Relaxed surfaces of NbVO5 (Pnma)

Miller indices refer to the conventional cell with roughly a = 11.9 Å, b = 5.6 Å, c = 7.0 Å. A slab's termination, or an adsorbate's site, needn't be the most stable one. Unless it was free, the lattice is the bulk crystal's, which may come from another functional.

A (100) slab (4 Nb, 20 O and 4 V atoms), relaxed in r2SCAN+rVV10:
28
Lattice="5.5478 0 0 0 6.9621 0 0 0 27.7569" pbc="T T F"
O 1.387 3.419 7.55
V 1.387 3.838 9.065
O 2.834 4.772 9.432
O 5.488 4.772 9.432
O 1.387 2.391 10.087
Nb 4.161 5.644 10.508
O 2.824 0.072 10.782
O 5.497 0.072 10.782
Nb 1.387 1.076 11.452
O 4.161 4.684 12.081
O 2.779 2.259 12.515
O 5.543 2.259 12.515
V 4.161 3.096 12.947
O 1.387 6.904 13.153
O 4.161 3.423 14.604
V 1.387 6.577 14.81
O 0.005 5.74 15.241
O 2.769 5.74 15.241
O 1.387 1.203 15.676
Nb 4.161 4.557 16.305
O 0.05 3.553 16.974
O 2.723 3.553 16.974
Nb 1.387 2.163 17.249
O 4.161 5.872 17.67
O 0.06 1.291 18.325
O 2.714 1.291 18.325
V 4.161 0.357 18.692
O 4.161 6.9 20.207

A (011) slab (12 Nb, 60 O and 12 V atoms), relaxed in r2SCAN+rVV10:
84
Lattice="8.9022 0 0 0 11.8823 0 0 0 29.1513" pbc="T T F"
O 4.603 4.269 7.377
O 8.673 1.311 7.629
O 5.524 0.235 7.989
V 4.334 4.162 8.92
V 8.722 1.833 9.109
O 0.216 3.606 9.141
O 2.666 4.723 9.262
O 4.542 2.523 9.438
Nb 5.387 0.743 9.597
O 7.191 1.614 9.846
O 5.556 5.183 9.768
O 1.066 0.916 10.015
Nb 0.939 5.088 10.001
O 8.188 6.071 9.971
O 3.609 11.761 10.07
O 1.864 6.886 10.461
O 6.368 10.977 10.512
Nb 6.467 6.517 10.749
O 4.63 7.474 10.698
O 0.168 10.392 10.744
Nb 2.003 11.37 10.84
O 7.131 8.375 10.98
O 2.652 9.454 11.059
V 3.049 7.812 11.237
V 7.5 10.033 11.28
O 0.988 4.376 11.724
O 5.272 1.308 11.922
O 6.553 5.869 12.416
O 2.142 0.079 12.566
O 2.987 7.381 12.922
O 7.429 10.344 13.015
V 0.905 4.036 13.446
V 5.407 1.785 13.455
O 5.805 3.474 13.538
O 1.195 2.373 13.709
O 8.335 4.456 14.046
O 6.639 0.871 14.243
O 3.865 1.509 14.249
O 2.117 4.948 14.183
Nb 2.09 0.781 14.412
Nb 6.328 5.153 14.367
O 4.641 5.848 14.509
O 0.327 11.789 14.642
Nb 2.879 6.722 14.739
Nb 7.543 11.094 14.785
O 7.232 6.812 14.909
O 1.104 7.45 14.902
O 2.852 10.89 14.968
O 5.536 10.397 15.105
O 3.773 8.314 15.442
O 8.066 9.415 15.613
V 8.464 7.726 15.696
V 4.063 9.978 15.705
O 6.442 4.403 16.136
O 1.981 1.44 16.229
O 2.827 6.02 16.585
O 7.318 11.81 16.735
O 8.598 7.25 17.23
O 3.981 10.317 17.428
V 1.92 1.871 17.914
V 6.371 4.092 17.872
O 2.317 3.513 18.092
O 6.739 2.434 18.172
Nb 2.966 5.429 18.312
Nb 7.404 0.576 18.403
O 4.801 4.45 18.407
O 0.339 1.533 18.453
O 7.503 5.036 18.639
O 3.105 0.945 18.69
O 1.359 5.82 19.081
O 3.902 6.857 19.137
O 5.683 0.13 19.181
Nb 4.029 11.029 19.151
O 6.68 7.555 19.306
O 8.315 11.124 19.383
Nb 8.484 6.684 19.554
O 0.427 8.464 19.713
O 2.303 10.664 19.889
V 5.149 7.774 20.042
O 4.752 9.547 20.01
V 0.635 10.103 20.231
O 8.347 6.176 21.162
O 5.198 7.252 21.522
O 0.366 10.21 21.775

A (100) slab (8 Nb, 40 O and 8 V atoms), relaxed in r2SCAN+rVV10 with the first 30 atoms held:
56
Lattice="5.5478 0 0 0 6.9621 0 0 0 39.6392" pbc="T T F"
O 1.387 0.185 13.331
O 4.161 3.666 14.426
V 1.387 6.761 15.015
O 0.002 5.873 15.386
O 2.772 5.873 15.386
O 1.387 1.252 15.916
Nb 4.161 4.573 16.152
O 0 3.481 16.849
O 2.774 3.481 16.849
Nb 1.387 2.389 17.546
O 4.161 5.71 17.782
O 2.775 1.089 18.312
O 5.546 1.089 18.312
V 4.161 0.201 18.683
O 1.387 3.297 19.272
O 4.161 6.778 20.367
V 1.387 3.683 20.957
O 0.002 4.57 21.327
O 2.772 4.57 21.327
O 1.387 2.229 21.857
Nb 4.161 5.87 22.093
O 0 0 22.79
O 2.774 0 22.79
Nb 1.387 1.092 23.487
O 4.161 4.733 23.723
O 2.775 2.392 24.253
O 5.546 2.392 24.253
V 4.161 3.28 24.624
O 1.387 0.185 25.213
O 4.161 3.666 26.308
O 1.387 3.262 7.56
V 1.387 3.791 9.04
O 2.819 4.795 9.306
O 5.503 4.795 9.306
O 1.387 2.414 10.147
Nb 4.161 5.674 10.353
O 2.811 0.062 10.788
O 5.51 0.062 10.788
Nb 1.387 1.047 11.507
O 4.161 4.691 11.893
O 2.786 2.305 12.461
O 5.535 2.305 12.461
V 4.161 3.157 12.806
V 1.387 6.638 26.833
O 0.012 5.787 27.178
O 2.762 5.787 27.178
O 1.387 1.21 27.746
Nb 4.161 4.528 28.133
O 0.037 3.544 28.851
O 2.736 3.544 28.851
Nb 1.387 2.193 29.286
O 4.161 5.895 29.492
O 0.045 1.314 30.333
O 2.729 1.314 30.333
V 4.161 0.31 30.599
O 4.161 6.743 32.079
